Relaxed structures from a DFT study of In on B's site beside an adatom of H in free-standing monolayer h-BN

They can include metastable forms and reference structures, such as a clean host or a free molecule. Learned potentials proposed many of the starting structures, and made any amorphous part.

A slab (B80HInN81, charge +1, net moment 2 μB), relaxed in HSE06:
163
Lattice="22.4557 0 0 -11.2278 19.4472 0 0 0 16" pbc="T T F"
H -10.675 19.177 6.815
B 2.495 8.644 6.938
B 4.991 8.642 6.947
N 0 10.083 6.929
N 2.495 10.083 6.918
N 4.99 10.083 6.936
B -1.248 10.804 6.942
B 1.247 10.804 6.92
B 3.742 10.803 6.926
N -1.247 12.244 6.946
N 1.248 12.245 6.923
N 3.743 12.245 6.936
B 0 12.965 6.94
B 2.494 12.964 6.937
B 9.984 0.002 7.037
B 12.473 0.003 7.034
N 9.981 1.442 7.039
N 12.475 1.442 7.04
B 11.228 2.163 7.032
N 8.734 3.602 7.038
N 11.228 3.602 7.026
B 7.489 4.324 7.041
B 9.981 4.323 7.021
B 12.474 4.323 7.031
N 2.497 5.766 7.034
N 4.991 5.762 7.019
N 7.486 5.762 7.01
N 9.98 5.762 7.008
N 12.475 5.762 7.019
N 14.969 5.761 7.047
B 1.248 6.487 7.021
B 3.746 6.486 6.997
B 6.24 6.483 6.995
B 8.734 6.482 6.998
B 11.227 6.481 7.007
B 13.721 6.482 7.024
B 16.215 6.482 7.045
N -3.745 7.922 7.006
N -1.249 7.923 6.985
N 1.247 7.923 6.959
N 3.743 7.923 6.951
N 6.238 7.922 6.965
N 8.733 7.922 6.985
N 11.227 7.922 7.001
N 13.722 7.921 7.014
N 16.217 7.921 7.017
B -2.497 8.644 6.98
B -0.001 8.644 6.954
B 7.486 8.64 6.97
B 9.98 8.639 6.993
B 12.475 8.639 7.008
B 14.969 8.64 7.014
B 17.463 8.642 7.004
N -4.991 10.082 6.995
N -2.496 10.083 6.96
N 7.485 10.082 6.968
N 9.98 10.081 6.998
N 12.475 10.081 7.015
N 14.97 10.081 7.016
B -3.743 10.802 6.98
B 6.237 10.799 6.956
B 8.732 10.797 6.992
B 11.227 10.796 7.016
B 13.723 10.797 7.025
B 16.219 10.799 7.013
N -6.236 12.24 7.033
N -3.742 12.243 6.991
N 6.237 12.242 6.974
N 8.732 12.241 7.017
N 11.227 12.241 7.04
N 13.722 12.241 7.05
B -4.987 12.96 7.027
B -2.494 12.963 6.976
B 4.988 12.961 6.969
B 7.481 12.954 7.016
N -2.494 14.405 6.997
N 0.001 14.406 6.957
N 2.496 14.407 6.961
N 4.99 14.406 7.007
B -3.738 15.123 7.041
B -1.246 15.125 6.986
B 1.247 15.126 6.968
B 3.739 15.125 7.002
N -1.246 16.566 7.007
N 1.248 16.567 6.993
N 3.742 16.568 7.042
B -2.49 17.287 7.045
B 0 17.288 7.005
B 2.491 17.289 7.026
N 0.001 18.728 7.02
N 2.493 18.729 7.05
B 7.497 0.003 7.1
B 14.96 0.004 7.107
N 7.488 1.442 7.092
N 14.969 1.443 7.114
B 6.245 2.166 7.119
B 8.736 2.164 7.054
B 13.719 2.164 7.067
N 6.24 3.603 7.082
N 13.722 3.602 7.057
N 16.215 3.602 7.135
B 2.502 4.335 7.131
B 4.996 4.326 7.083
B 14.966 4.324 7.076
N -2.5 5.765 7.093
N -0.002 5.767 7.085
N 17.463 5.76 7.079
B -1.252 6.488 7.051
B 18.708 6.486 7.056
B 9.979 12.952 7.053
B 12.475 12.954 7.064
B 14.974 12.953 7.062
N -7.48 14.396 7.107
N -4.988 14.403 7.058
N 7.48 14.399 7.068
N 9.978 14.401 7.112
N 12.474 14.402 7.108
B -6.23 15.118 7.104
B 6.231 15.119 7.07
B 8.723 15.101 7.137
B 11.226 15.108 7.143
B 13.733 15.101 7.143
N -6.231 16.563 7.145
N -3.739 16.565 7.07
N 6.234 16.567 7.145
B -4.978 17.285 7.122
B 4.978 17.289 7.116
N -4.979 18.727 7.147
N -2.49 18.728 7.059
B 5.018 0.006 7.201
N 4.993 1.444 7.188
B 3.752 2.172 7.233
B 16.21 2.167 7.172
N 1.252 3.623 7.243
N 3.745 3.605 7.155
N 18.709 3.602 7.248
B -0.003 4.34 7.221
B 17.46 4.324 7.15
B 19.949 4.336 7.212
N -8.719 16.546 7.204
N 11.223 16.566 7.242
B 12.5 17.237 7.214
B -7.466 17.278 7.196
N -7.461 18.726 7.248
N 4.981 18.729 7.162
B 2.553 0.016 7.279
B 17.437 0.009 7.272
N 17.461 1.444 7.278
N -1.258 3.622 7.316
N 8.717 16.548 7.257
B 7.462 17.279 7.269
N -9.912 18.685 7.262
N 2.494 1.449 7.362
B 18.704 2.17 7.357
B 9.958 17.23 7.41
N 7.459 18.727 7.371
B 1.251 2.211 7.481
B 19.896 0.014 7.582
N 19.956 1.447 7.558
B -1.25 2.215 7.59
N 0.007 1.585 7.852
N 9.816 18.605 7.892
In -11.076 19.434 9.185

A slab (B80HInN81, charge +1), relaxed in HSE06:
163
Lattice="22.4557 0 0 -11.2278 19.4472 0 0 0 16" pbc="T T F"
B 4.992 8.645 6.936
N 4.989 10.084 6.917
B 3.74 10.805 6.931
B 6.237 10.801 6.934
N 3.739 12.247 6.943
H -10.627 19.101 6.872
N 4.992 5.765 7.037
N 7.488 5.763 7.039
B 3.747 6.492 7.021
B 6.242 6.485 7.003
B 8.738 6.482 7.044
N 1.244 7.926 7.043
N 3.742 7.927 6.961
N 6.239 7.923 6.953
N 8.735 7.921 7.011
B 2.493 8.647 6.978
B 7.488 8.642 6.967
N -0.004 10.086 7.047
N 2.492 10.086 6.954
N 7.486 10.082 6.954
B 1.244 10.806 6.996
B 8.733 10.798 7.008
N 1.244 12.247 7.001
N 6.235 12.242 6.951
N 8.731 12.241 7.039
B 2.491 12.967 6.982
B 4.986 12.965 6.961
B 7.479 12.955 7.013
N 2.492 14.408 7.019
N 4.986 14.407 7.016
B 3.737 15.128 7.045
N 6.242 3.606 7.145
N 8.737 3.603 7.126
B 4.999 4.332 7.135
B 7.493 4.326 7.098
B 9.986 4.323 7.129
N 2.498 5.775 7.093
N 9.984 5.762 7.096
B 1.245 6.493 7.12
B 11.231 6.48 7.128
N 11.23 7.92 7.108
B -0.005 8.647 7.078
B 9.983 8.639 7.052
B 12.477 8.637 7.15
N -2.498 10.085 7.142
N 9.981 10.08 7.052
B -1.251 10.806 7.091
B 11.227 10.795 7.118
N -1.251 12.246 7.09
B -2.497 12.965 7.14
B -0.003 12.967 7.053
B 9.976 12.951 7.142
N -0.003 14.408 7.075
N 7.476 14.396 7.078
B -1.249 15.127 7.127
B 1.244 15.128 7.064
B 6.228 15.122 7.095
N -1.249 16.569 7.15
N 1.246 16.569 7.105
N 3.739 16.569 7.116
B 0 17.289 7.138
B 2.491 17.29 7.134
B 7.499 0.006 7.231
B 9.986 0.004 7.177
B 12.477 0.003 7.189
N 7.489 1.445 7.201
N 9.984 1.443 7.173
N 12.481 1.443 7.214
B 6.248 2.171 7.215
B 8.74 2.166 7.164
B 11.234 2.163 7.185
N 3.748 3.613 7.246
N 11.232 3.602 7.174
B 12.48 4.321 7.211
B 2.508 4.352 7.228
N -0.003 5.775 7.249
N 12.478 5.76 7.189
B -1.255 6.492 7.246
B 13.725 6.479 7.223
N -3.745 7.922 7.233
N -1.252 7.926 7.157
N 13.724 7.919 7.197
N 16.219 7.918 7.245
B -2.5 8.646 7.176
B 14.971 8.637 7.215
B 17.463 8.641 7.225
N -4.991 10.081 7.2
N 12.475 10.079 7.153
N 14.97 10.079 7.207
B -3.745 10.803 7.171
B 13.722 10.795 7.195
B 16.218 10.797 7.211
N -6.238 12.239 7.228
N -3.745 12.245 7.174
N 11.226 12.238 7.163
N 13.721 12.239 7.23
B 12.471 12.95 7.236
B -4.99 12.961 7.215
N -4.992 14.405 7.241
N -2.498 14.407 7.157
N 9.973 14.394 7.247
B -3.741 15.125 7.209
B 8.713 15.098 7.218
N -3.743 16.568 7.229
N 6.226 16.563 7.22
B -2.492 17.289 7.193
B 4.979 17.288 7.209
N -2.491 18.73 7.199
N 0.002 18.73 7.165
N 2.495 18.73 7.192
B 14.966 0.003 7.271
N 4.994 1.45 7.313
N 14.978 1.442 7.327
B 13.728 2.162 7.27
N 13.727 3.601 7.274
B 14.973 4.32 7.325
N -2.499 5.767 7.337
N 14.973 5.759 7.287
B 16.219 6.478 7.294
B 18.708 6.486 7.307
B 14.972 12.95 7.258
N -7.483 14.394 7.312
N 12.469 14.397 7.327
B -6.235 15.118 7.293
N -6.238 16.567 7.321
B -4.982 17.288 7.282
N -4.98 18.731 7.293
N 4.985 18.728 7.303
B 5.021 0.013 7.351
B 3.758 2.185 7.374
B 16.223 2.161 7.432
N 16.222 3.599 7.417
N 1.264 3.652 7.418
B 17.467 4.317 7.445
B -0.003 4.356 7.434
N 17.468 5.756 7.353
B 11.214 15.1 7.378
B 13.727 15.092 7.364
N -8.727 16.542 7.428
N 8.697 16.527 7.404
B -7.473 17.279 7.382
B 7.454 17.272 7.413
N -7.461 18.734 7.423
B 2.567 0.036 7.473
B 17.444 0 7.473
B -2.506 4.34 7.496
B 12.48 17.206 7.474
N -9.909 18.685 7.459
N 17.474 1.438 7.557
N 2.498 1.466 7.579
N -1.254 3.636 7.606
N 18.719 3.594 7.57
N 11.206 16.55 7.579
N 7.452 18.715 7.589
B 18.721 2.155 7.702
B 1.286 2.278 7.777
B 9.897 17.194 7.77
N 19.976 1.43 7.986
B -1.252 2.254 7.997
B 8.648 19.402 7.99
N 0.068 1.745 8.317
N 9.747 18.513 8.314
In -11.143 19.394 9.128

A slab (B80HInN81, charge +1), relaxed in HSE06:
163
Lattice="22.4557 0 0 -11.2278 19.4472 0 0 0 16" pbc="T T F"
B 6.243 6.485 6.937
N 3.743 7.926 6.894
N 6.24 7.923 6.889
N 8.736 7.922 6.936
B 2.494 8.647 6.9
B 4.992 8.645 6.874
B 7.488 8.642 6.904
N -0.004 10.085 6.935
N 2.493 10.085 6.871
N 4.99 10.085 6.86
N 7.487 10.083 6.908
B 1.244 10.806 6.897
B 3.741 10.805 6.865
B 6.237 10.802 6.891
N 1.244 12.247 6.903
N 3.741 12.247 6.885
N 6.236 12.243 6.927
B -0.003 12.967 6.942
B 2.492 12.967 6.908
B 4.987 12.965 6.928
H -10.624 19.095 6.899
N 8.737 3.603 7.039
B 7.493 4.326 7.024
B 9.987 4.323 7.032
N 2.499 5.775 7.042
N 4.993 5.765 6.98
N 7.489 5.763 6.963
N 9.985 5.761 6.999
B 3.748 6.492 6.963
B 8.738 6.482 6.96
B 11.233 6.48 7.026
N 1.245 7.925 6.96
N 11.231 7.92 7.014
B -0.004 8.646 6.978
B 9.983 8.639 6.977
N -2.498 10.084 7.016
N 9.982 10.081 6.997
B -3.745 10.803 7.048
B -1.251 10.805 6.969
B 8.733 10.799 6.971
N -1.251 12.246 6.966
N 8.732 12.241 7.027
B -2.497 12.966 7.017
B 7.48 12.955 7.007
N -2.499 14.408 7.04
N -0.003 14.408 6.969
N 2.493 14.408 6.952
N 4.987 14.407 6.995
B -1.249 15.128 7.016
B 1.245 15.128 6.978
B 3.738 15.128 7.005
N -1.249 16.569 7.046
N 1.246 16.569 7.024
B 0 17.289 7.045
B 9.987 0.004 7.085
B 12.478 0.003 7.106
N 7.489 1.445 7.13
N 9.985 1.443 7.08
N 12.482 1.442 7.124
B 8.741 2.165 7.079
B 11.235 2.163 7.088
N 6.242 3.606 7.087
N 11.233 3.602 7.072
B 5 4.332 7.087
B 12.481 4.321 7.105
N 12.48 5.76 7.08
B 1.246 6.493 7.055
B 13.726 6.478 7.113
N -3.744 7.921 7.118
N -1.251 7.925 7.054
N 13.725 7.919 7.09
N 16.22 7.917 7.132
B -2.499 8.645 7.059
B 12.478 8.637 7.056
B 14.972 8.637 7.107
B 17.464 8.64 7.109
N -4.991 10.081 7.082
N 12.476 10.079 7.076
N 14.971 10.079 7.107
B 11.228 10.795 7.065
B 13.723 10.795 7.115
B 16.218 10.797 7.106
N -6.238 12.24 7.133
N -3.746 12.245 7.053
N 11.226 12.238 7.137
B -4.991 12.961 7.111
B 9.976 12.951 7.138
N -4.993 14.406 7.148
N 7.476 14.395 7.091
B -3.742 15.126 7.108
B 6.228 15.121 7.098
N -3.744 16.569 7.139
N 3.74 16.569 7.08
B -2.492 17.289 7.097
B 2.492 17.29 7.074
N -2.491 18.73 7.109
N 0.003 18.73 7.073
N 2.496 18.73 7.128
B 7.499 0.006 7.158
B 14.966 0.003 7.22
B 6.249 2.171 7.161
B 13.729 2.162 7.184
N 3.749 3.614 7.215
N 13.729 3.601 7.175
B 14.974 4.32 7.228
B 2.51 4.353 7.194
N -0.002 5.774 7.187
N 14.974 5.758 7.179
B -1.254 6.492 7.163
B 16.22 6.477 7.186
B 18.709 6.485 7.207
N 13.721 12.239 7.172
B 12.472 12.95 7.207
B 14.972 12.95 7.19
B -6.234 15.118 7.23
B 8.713 15.097 7.243
N 6.226 16.562 7.226
B -4.982 17.288 7.218
B 4.979 17.287 7.193
N -4.979 18.731 7.237
B 5.023 0.013 7.32
N 14.978 1.442 7.261
N 4.995 1.451 7.28
N 16.223 3.599 7.336
N -2.498 5.767 7.255
N 17.469 5.755 7.255
N -7.483 14.394 7.264
N 9.973 14.393 7.266
N 12.47 14.396 7.323
B 13.729 15.091 7.349
N -6.238 16.567 7.275
N 4.985 18.728 7.278
B 3.759 2.186 7.353
B 16.223 2.161 7.37
N 1.265 3.654 7.394
B -2.505 4.342 7.436
B 17.468 4.318 7.365
B -0.002 4.357 7.393
B 11.215 15.099 7.396
N -8.725 16.541 7.432
N 8.696 16.524 7.436
B -7.472 17.279 7.368
B 7.453 17.271 7.43
N -7.459 18.734 7.416
B 2.57 0.037 7.483
B 17.443 0 7.455
N 17.474 1.44 7.519
N 18.719 3.596 7.511
B 12.482 17.204 7.5
N -9.906 18.685 7.491
N 2.501 1.469 7.577
N -1.254 3.639 7.567
N 11.208 16.549 7.609
N 7.45 18.715 7.593
B 18.721 2.158 7.664
B 1.287 2.282 7.765
B 9.896 17.195 7.797
N 19.974 1.436 7.967
B -1.253 2.261 7.973
B 8.645 19.407 7.989
N 0.066 1.754 8.304
N 9.745 18.521 8.325
In -11.15 19.413 9.14

A slab (B80HInN81, net moment 1 μB), relaxed in HSE06:
163
Lattice="22.4557 0 0 -11.2278 19.4472 0 0 0 16" pbc="T T F"
N 2.492 10.086 6.844
N 4.989 10.085 6.837
B 3.74 10.806 6.835
N 3.739 12.246 6.842
H -10.746 19.168 6.845
N 4.991 5.765 6.948
B 3.743 6.488 6.926
B 6.239 6.484 6.922
B 8.735 6.482 6.948
N 1.245 7.927 6.915
N 3.742 7.927 6.873
N 6.238 7.924 6.879
N 8.734 7.922 6.919
B -0.004 8.645 6.929
B 2.492 8.645 6.871
B 4.99 8.645 6.858
B 7.486 8.643 6.887
B 9.982 8.641 6.941
N -0.003 10.086 6.894
N 7.485 10.083 6.874
N 9.98 10.082 6.941
B -1.251 10.805 6.922
B 1.244 10.806 6.863
B 6.236 10.804 6.855
B 8.732 10.802 6.914
N -1.251 12.246 6.921
N 1.244 12.247 6.864
N 6.234 12.243 6.867
N 8.731 12.242 6.939
B -0.003 12.967 6.9
B 2.492 12.967 6.863
B 4.987 12.966 6.868
B 7.48 12.961 6.92
N -0.003 14.407 6.925
N 2.492 14.407 6.897
N 4.985 14.406 6.912
B 1.245 15.128 6.929
B 3.739 15.128 6.931
B 9.983 0.002 7.045
N 9.983 1.442 7.048
B 8.736 2.163 7.043
N 6.24 3.605 7.031
N 8.735 3.603 7.016
N 11.231 3.601 7.045
B 4.992 4.327 7.023
B 7.488 4.324 6.997
B 9.984 4.322 7.013
N 2.497 5.773 6.976
N 7.487 5.763 6.952
N 9.983 5.762 6.983
N 12.478 5.76 7.039
B 1.244 6.488 6.985
B 11.231 6.48 6.996
N -3.743 7.922 7.045
N -1.251 7.925 6.989
N 11.229 7.921 6.975
N 13.725 7.92 7.028
B -4.99 8.64 7.037
B -2.498 8.643 6.996
B 12.477 8.64 6.998
B 14.972 8.639 7.036
N -4.991 10.082 7.012
N -2.498 10.084 6.96
N 12.476 10.081 6.999
N 14.971 10.08 7.026
B -6.238 10.8 7.025
B -3.744 10.803 6.986
B 11.227 10.801 6.984
B 13.723 10.8 7.024
N -6.238 12.241 7.039
N -3.744 12.245 6.989
N 11.226 12.241 7.021
B -4.991 12.963 7.027
B -2.497 12.965 6.963
B 9.977 12.961 7.016
N -2.497 14.406 6.984
N 7.476 14.399 6.972
B -3.743 15.126 7.031
B -1.249 15.127 6.969
B 6.232 15.126 6.983
N -1.249 16.568 7
N 1.246 16.568 6.972
N 3.739 16.568 6.995
B -2.494 17.288 7.038
B 0 17.288 7.001
B 2.493 17.288 7.007
N 0.001 18.728 7.032
B 7.491 0.003 7.081
B 12.478 0.001 7.057
B 14.971 0 7.131
N 4.991 1.446 7.136
N 7.487 1.443 7.067
N 12.48 1.441 7.079
B 6.24 2.166 7.076
B 11.232 2.161 7.057
B 13.73 2.16 7.124
N 3.745 3.61 7.102
N 13.727 3.6 7.119
B 2.498 4.339 7.083
B 12.48 4.32 7.066
N -0.003 5.772 7.081
N 14.974 5.759 7.11
B -3.742 6.481 7.119
B -1.251 6.486 7.072
B 13.727 6.479 7.057
B 16.222 6.477 7.109
N 16.22 7.918 7.058
N 13.721 12.241 7.052
B 12.472 12.96 7.066
B 14.971 12.958 7.069
N -7.484 14.398 7.112
N -4.991 14.405 7.052
N 9.974 14.398 7.098
N 12.471 14.401 7.131
B -6.238 15.123 7.096
B 8.719 15.114 7.081
N -6.238 16.566 7.121
N -3.743 16.567 7.057
N 6.228 16.564 7.082
B -4.988 17.288 7.1
B 4.985 17.288 7.077
N -4.983 18.729 7.118
N -2.492 18.728 7.055
N 2.495 18.728 7.061
B 2.53 0.023 7.221
B 5.004 0.007 7.159
N 14.977 1.44 7.174
B 3.742 2.172 7.188
N 1.257 3.638 7.222
N 16.222 3.599 7.237
B -0.003 4.338 7.234
B 14.976 4.318 7.154
N -2.497 5.765 7.151
N 17.469 5.757 7.162
B 11.217 15.12 7.185
B 13.724 15.109 7.155
N -8.729 16.55 7.197
N 8.706 16.539 7.222
B 12.473 17.245 7.221
B -7.482 17.284 7.165
B 7.469 17.281 7.235
N -9.916 18.69 7.17
N -7.47 18.731 7.198
N 4.987 18.727 7.158
N 2.493 1.458 7.332
B 16.228 2.158 7.261
B -2.495 4.327 7.294
B 17.473 4.314 7.255
N 11.212 16.559 7.332
B 6.232 19.445 7.299
N 17.473 1.438 7.37
N -1.25 3.622 7.378
N 18.719 3.596 7.366
N 7.466 18.719 7.38
B 1.252 2.23 7.523
B 18.732 2.15 7.492
B 9.923 17.248 7.522
N 19.973 1.434 7.729
B -1.227 2.208 7.719
B 8.703 19.406 7.719
N 0.053 1.638 7.987
N 9.837 18.583 7.986
In -11.097 19.372 9.165

A slab (B80HInN81, charge -1), relaxed in r2SCAN+rVV10:
163
Lattice="22.4948 0 0 -11.2474 19.4811 0 0 0 16" pbc="T T F"
N 2.497 10.104 6.74
N 4.997 10.102 6.736
B 3.747 10.824 6.732
B 6.247 10.824 6.744
N 3.746 12.266 6.728
N 6.245 12.264 6.741
B 2.497 12.989 6.744
B 4.997 12.989 6.739
N 4.999 5.775 6.845
N 7.499 5.773 6.841
N 9.999 5.771 6.849
B 1.246 6.495 6.85
B 3.747 6.496 6.822
B 6.246 6.493 6.82
B 8.748 6.493 6.83
N -1.251 7.94 6.835
N 1.248 7.941 6.792
N 3.749 7.941 6.773
N 6.249 7.937 6.78
N 8.749 7.936 6.803
N 11.249 7.936 6.838
B -2.5 8.657 6.841
B -0.002 8.658 6.798
B 2.497 8.659 6.765
B 4.997 8.659 6.761
B 7.498 8.659 6.779
B 9.998 8.659 6.814
N -2.501 10.102 6.818
N -0.002 10.104 6.773
N 7.498 10.101 6.761
N 9.998 10.101 6.808
N 12.498 10.1 6.85
B -3.75 10.822 6.837
B -1.251 10.823 6.793
B 1.247 10.824 6.752
B 8.748 10.825 6.786
B 11.247 10.825 6.837
N -3.749 12.266 6.843
N -1.251 12.267 6.795
N 1.247 12.267 6.75
N 8.746 12.265 6.797
B -2.501 12.988 6.827
B -0.002 12.988 6.778
B 7.495 12.989 6.777
N -2.5 14.43 6.845
N -0.002 14.431 6.794
N 2.496 14.431 6.76
N 4.993 14.43 6.76
N 7.49 14.425 6.806
B -1.251 15.152 6.83
B 1.248 15.153 6.788
B 3.747 15.154 6.776
B 6.246 15.155 6.81
N 1.248 16.595 6.815
N 3.745 16.595 6.815
B 0 17.317 6.844
B 2.5 17.317 6.832
H -10.813 19.234 6.826
B 7.499 0 6.934
B 9.999 0 6.887
B 12.5 -0.001 6.876
B 15.002 -0.002 6.923
N 7.499 1.444 6.926
N 10 1.443 6.891
N 12.501 1.442 6.894
B 6.243 2.164 6.943
B 8.747 2.164 6.9
B 11.251 2.163 6.889
B 13.756 2.161 6.927
N 6.249 3.609 6.913
N 8.75 3.608 6.882
N 11.25 3.607 6.883
N 13.751 3.606 6.928
B 4.993 4.328 6.911
B 7.496 4.328 6.878
B 9.999 4.328 6.87
B 12.503 4.326 6.896
N -0.002 5.782 6.915
N 2.501 5.783 6.856
N 12.5 5.77 6.88
N 15 5.769 6.927
B -3.745 6.489 6.932
B -1.251 6.493 6.901
B 11.25 6.492 6.854
B 13.752 6.49 6.892
B 16.254 6.487 6.926
N -3.749 7.936 6.875
N 13.749 7.934 6.873
N 16.249 7.933 6.888
B -4.997 8.655 6.872
B 12.499 8.658 6.852
B 15 8.656 6.876
N -4.998 10.1 6.854
N 14.998 10.099 6.868
B -6.248 10.822 6.866
B 13.747 10.824 6.867
N -6.247 12.264 6.878
N 11.246 12.265 6.86
N 13.747 12.265 6.884
B -7.498 12.987 6.9
B -5 12.987 6.873
B 9.996 12.993 6.857
B 12.494 12.993 6.894
N -7.495 14.426 6.935
N -4.998 14.429 6.896
N 9.993 14.427 6.921
N 12.494 14.43 6.94
B -6.25 15.152 6.93
B -3.75 15.152 6.883
B 8.739 15.153 6.9
N -3.747 16.594 6.907
N -1.25 16.595 6.852
N 6.239 16.592 6.879
B -5 17.317 6.944
B -2.5 17.317 6.889
B 4.998 17.318 6.876
N -9.934 18.724 6.875
N -2.497 18.759 6.904
N 0.001 18.76 6.865
N 2.499 18.759 6.87
N 4.997 18.758 6.941
B 2.506 0.011 7.013
B 5.001 0.002 6.997
N 4.998 1.446 6.988
N 15.003 1.441 6.961
B 3.734 2.165 7.039
B 16.263 2.157 7.039
N 3.75 3.614 6.977
N 16.252 3.604 7.024
B -0.003 4.334 7.047
B 2.495 4.337 6.951
B 15.006 4.323 6.959
B 17.51 4.318 7.043
N -2.499 5.774 6.959
N 17.5 5.767 6.965
B -8.749 15.15 6.964
B 11.24 15.165 6.992
N -8.743 16.584 6.989
N -6.246 16.593 6.953
N 8.726 16.575 7.009
B -7.501 17.318 6.98
B 7.492 17.316 7.012
B 12.491 17.306 6.994
N -7.485 18.761 7.009
N -4.993 18.759 6.965
N 17.504 1.439 7.133
N 2.493 1.454 7.145
N 1.257 3.637 7.052
N 18.752 3.602 7.14
B -2.491 4.325 7.083
N 11.235 16.595 7.11
N 7.485 18.753 7.134
B 6.255 19.475 7.067
N -1.251 3.621 7.157
B 18.774 2.147 7.254
B 1.227 2.2 7.321
B 9.955 17.317 7.29
N 20.004 1.435 7.473
B -1.21 2.18 7.47
B 8.753 19.435 7.457
N 0.039 1.581 7.727
N 9.895 18.65 7.712
In -11.184 19.43 9.272

A slab (B80HInN81, charge -1), relaxed in HSE06:
163
Lattice="22.4557 0 0 -11.2278 19.4472 0 0 0 16" pbc="T T F"
N 2.493 10.085 6.63
N 4.989 10.084 6.649
B 1.245 10.804 6.639
B 3.741 10.805 6.637
N 1.245 12.246 6.637
N 3.74 12.245 6.645
B 3.739 6.483 6.734
B 6.235 6.481 6.731
N 1.245 7.926 6.699
N 3.742 7.925 6.672
N 6.238 7.923 6.691
N 8.734 7.922 6.74
B -0.003 8.642 6.706
B 2.492 8.643 6.662
B 4.989 8.643 6.667
B 7.485 8.643 6.71
N -2.497 10.084 6.731
N -0.002 10.085 6.664
N 7.485 10.084 6.709
B -1.25 10.804 6.689
B 6.237 10.805 6.685
N -1.249 12.245 6.68
N 6.235 12.243 6.708
B -2.497 12.965 6.724
B -0.002 12.966 6.663
B 2.494 12.966 6.65
B 4.989 12.967 6.693
N -2.496 14.405 6.739
N -0.002 14.406 6.683
N 2.493 14.406 6.681
N 4.986 14.405 6.739
B -1.249 15.126 6.722
B 1.247 15.127 6.698
B 3.742 15.128 6.735
N 1.247 16.567 6.738
B 9.982 0 6.805
B 12.479 -0.001 6.826
N 7.485 1.441 6.845
N 9.982 1.44 6.815
B 8.732 2.16 6.82
B 11.232 2.159 6.831
N 6.238 3.602 6.833
N 8.734 3.601 6.802
N 11.231 3.6 6.829
B 4.984 4.32 6.837
B 7.483 4.32 6.795
B 9.982 4.32 6.804
N 2.495 5.771 6.785
N 4.989 5.763 6.757
N 7.486 5.762 6.755
N 9.982 5.761 6.786
N 12.478 5.76 6.844
B 1.243 6.482 6.781
B 8.733 6.481 6.757
B 11.23 6.481 6.807
N -3.742 7.922 6.829
N -1.25 7.925 6.764
N 11.229 7.921 6.799
N 13.725 7.92 6.846
B -4.988 8.64 6.829
B -2.496 8.641 6.773
B 9.981 8.643 6.772
B 12.477 8.642 6.825
B 14.974 8.64 6.848
N -4.99 10.082 6.8
N 9.98 10.083 6.787
N 12.476 10.082 6.837
N 14.971 10.082 6.841
B -6.237 10.802 6.826
B -3.743 10.803 6.762
B 8.732 10.807 6.765
B 11.228 10.806 6.835
N -6.237 12.242 6.838
N -3.743 12.244 6.758
N 8.731 12.244 6.807
B -4.991 12.965 6.809
B 7.482 12.966 6.783
N -4.989 14.404 6.829
N 7.477 14.399 6.843
B -3.744 15.126 6.795
B 6.235 15.128 6.831
N -3.741 16.565 6.819
N -1.248 16.566 6.75
N 3.74 16.566 6.793
B -2.496 17.287 6.794
B 0 17.287 6.758
B 2.496 17.287 6.788
N -2.493 18.727 6.813
N 0.002 18.727 6.79
N 2.496 18.727 6.839
B 7.486 0 6.853
N 4.989 1.443 6.939
N 12.48 1.44 6.852
B 6.231 2.16 6.872
B 13.732 2.157 6.907
N 3.743 3.607 6.925
N 13.727 3.599 6.908
B 2.49 4.328 6.907
B 12.481 4.318 6.859
B 14.98 4.316 6.95
N -2.495 5.764 6.935
N -0.002 5.771 6.87
N 14.974 5.759 6.911
B -3.738 6.478 6.906
B -1.249 6.481 6.855
B 13.728 6.479 6.866
B 16.225 6.476 6.908
N 16.22 7.919 6.86
B 13.723 10.805 6.855
N 11.226 12.243 6.885
N 13.722 12.243 6.887
B -7.485 12.964 6.886
B 9.978 12.97 6.892
B 12.472 12.97 6.921
N -7.482 14.4 6.927
B -6.239 15.126 6.893
N -6.235 16.564 6.915
N 6.228 16.562 6.919
B -4.991 17.287 6.879
B 4.99 17.287 6.891
N -4.984 18.726 6.897
H -10.797 19.198 6.935
B 3.748 19.445 6.921
B 2.503 0.01 7.043
B 4.992 0.001 6.955
N 14.977 1.439 6.961
B 3.727 2.161 7.008
N 1.254 3.631 7.039
N 16.223 3.598 7.029
B -0.003 4.327 7.029
B 17.479 4.311 7.046
N 17.47 5.757 6.954
N 9.975 14.4 6.986
N 12.472 14.404 6.988
B 8.723 15.125 6.966
B 13.723 15.122 6.989
N -8.727 16.553 7.023
B -7.488 17.287 6.978
N -9.918 18.689 6.962
N -7.471 18.728 7.002
N 4.988 18.725 6.962
B 16.234 2.154 7.052
B -2.487 4.319 7.08
B 11.22 15.138 7.061
N 8.709 16.544 7.095
B 7.478 17.285 7.077
B 12.469 17.274 7.066
B 6.243 19.441 7.105
N 17.473 1.438 7.162
N 2.491 1.453 7.153
N -1.249 3.618 7.159
N 18.719 3.597 7.151
N 11.215 16.563 7.197
N 7.47 18.72 7.193
B 18.742 2.145 7.28
B 1.227 2.201 7.333
B 9.936 17.286 7.378
N 19.97 1.437 7.507
B -1.207 2.184 7.491
B 8.734 19.404 7.514
N 0.041 1.591 7.76
N 9.872 18.622 7.791
In 0.017 0.011 9.37
